Relaxed point defects in TlY3O6 (Ia-3)

Each is one defect in a periodic cell, named by the atoms that it adds and removes. Nearby atoms may have rearranged, and its site needn't be the most stable one. Unless it was free, the lattice is the bulk crystal's, which may come from another functional.

One O vacancy (O47Tl8Y24), relaxed in HSE06:
79
Lattice="0 0 -10.5908 0 10.5908 0 10.5908 10.5908 -10.5908" pbc="T T T"
Y 10.589 18.516 -20.823
O 9.476 12.159 -19.92
O 9.33 17.017 -19.574
Y 10.237 10.587 -18.517
Tl 7.965 18.512 -18.54
O 9.266 14.729 -17.482
O 8.916 11.864 -17.061
O 9.42 19.576 -17.142
O 6.87 17.158 -17.022
Y 10.559 13.22 -16.212
Y 7.929 10.245 -15.904
Y 7.921 15.546 -15.898
Y 10.55 18.529 -15.533
Y 5.364 13.338 -15.427
O 6.911 11.87 -14.736
O 8.976 17.134 -14.743
O 4.137 6.935 -14.636
O 6.434 9.009 -14.642
O 9.387 14.27 -14.601
O 4.071 11.733 -14.489
O 9.309 9.453 -14.287
O 6.539 14.763 -14.28
Y 5.64 10.6 -13.269
Y 4.912 5.324 -13.249
Tl 2.623 7.918 -13.21
Tl 7.941 7.946 -13.241
Tl 7.984 13.226 -13.205
Y 10.231 15.868 -13.23
O 4.026 9.439 -12.236
O 9.351 11.732 -12.155
O 6.561 17.016 -12.208
O 6.473 12.204 -11.892
O 4.119 14.237 -11.938
O 9.441 17.479 -11.856
O 6.885 9.34 -11.759
O 3.694 6.546 -11.75
O 1.599 11.836 -11.716
O 9.018 14.615 -11.707
Y 5.31 7.913 -10.991
Y 2.634 4.932 -10.565
Y 2.659 10.238 -10.619
Y 7.971 10.941 -10.591
Y 7.959 16.227 -10.586
Y 5.3 13.248 -10.278
O 3.891 11.721 -9.601
O 8.998 9.313 -9.459
O 1.574 6.542 -9.446
O 6.463 6.907 -9.355
O 4.154 8.894 -9.365
O 6.951 14.616 -9.415
O 1.2 3.695 -9.266
O 4.158 4.274 -9.166
O 1.287 9.444 -8.987
O 6.592 11.741 -8.998
Y 4.999 10.459 -8.141
Tl 2.614 7.936 -7.967
Tl 7.948 13.238 -7.958
Y 5.646 15.911 -7.975
Y 0.353 5.252 -7.921
Tl 2.93 13.297 -7.638
O 4.007 6.511 -6.917
O 6.575 9.428 -6.942
O 1.126 11.597 -6.687
O 1.148 6.957 -6.565
O 6.328 14.269 -6.55
O 3.791 9.536 -6.475
O 1.413 4.141 -6.268
Y 5.283 7.987 -5.666
Y 2.614 5.687 -5.286
Y 2.523 10.847 -5.235
O 3.704 4.068 -4.18
O 1.556 9.307 -4.125
O 1.147 1.621 -3.946
O 1.243 6.458 -3.681
Tl 2.621 2.667 -2.664
Y 0.323 10.584 -2.598
O 1.248 4.152 -1.591
O 1.132 8.975 -1.26
Y 0.05 2.65 -0.288
